Relaxed crystal structures

YPd2P2 (I4/mmm), relaxed in r2SCAN+rVV10:
{"group": "I4/mmm", "cell": {"a": 4.067, "c": 9.85}, "sites": [["Y", "2a", 0, 0, 0], ["Pd", "4d", 0, 0.5, 0.25], ["P", "4e", 0, 0, 0.3892]]}

KIr2P2 (I4/mmm), relaxed in r2SCAN+rVV10:
{"group": "I4/mmm", "cell": {"a": 3.921, "c": 12.889}, "sites": [["K", "2a", 0, 0, 0], ["Ir", "4d", 0, 0.5, 0.25], ["P", "4e", 0, 0, 0.3491]]}

CsRh2P2 (I4/mmm), relaxed in r2SCAN+rVV10:
{"group": "I4/mmm", "cell": {"a": 3.902, "c": 14.358}, "sites": [["Cs", "2a", 0, 0, 0], ["Rh", "4d", 0, 0.5, 0.25], ["P", "4e", 0, 0, 0.3378]]}

Rh2TlP2 (I4/mmm), relaxed in r2SCAN+rVV10:
{"group": "I4/mmm", "cell": {"a": 3.88, "c": 12.97}, "sites": [["Tl", "2a", 0, 0, 0], ["Rh", "4d", 0, 0.5, 0.25], ["P", "4e", 0, 0, 0.3484]]}

CsPt2P2 (I4/mmm), relaxed in r2SCAN+rVV10:
{"group": "I4/mmm", "cell": {"a": 4.215, "c": 13.442}, "sites": [["Cs", "2a", 0, 0, 0], ["Pt", "4d", 0, 0.5, 0.25], ["P", "4e", 0, 0, 0.3328]]}

CsOs2P2 (I4/mmm), relaxed in r2SCAN+rVV10:
{"group": "I4/mmm", "cell": {"a": 3.971, "c": 14.127}, "sites": [["Cs", "2a", 0, 0, 0], ["Os", "4d", 0, 0.5, 0.25], ["P", "4e", 0, 0, 0.3365]]}

CsRu2P2 (Amm2), relaxed in r2SCAN+rVV10:
{"group": "Amm2", "cell": {"a": 4.029, "b": 4.027, "c": 14.733}, "sites": [["Cs", "2a", 0, 0, 0], ["Ru", "2a", 0, 0, 0.2708], ["Ru", "2b", 0.5, 0, 0.7702], ["P", "2a", 0, 0, 0.6967], ["P", "2b", 0.5, 0, 0.346]]}

CsRu2P2 (P4/mmm), relaxed in r2SCAN+rVV10:
{"group": "P4/mmm", "cell": {"a": 3.896, "c": 7.183}, "sites": [["Cs", "1a", 0, 0, 0], ["Ru", "2e", 0, 0.5, 0.5], ["P", "2h", 0.5, 0.5, 0.312]]}
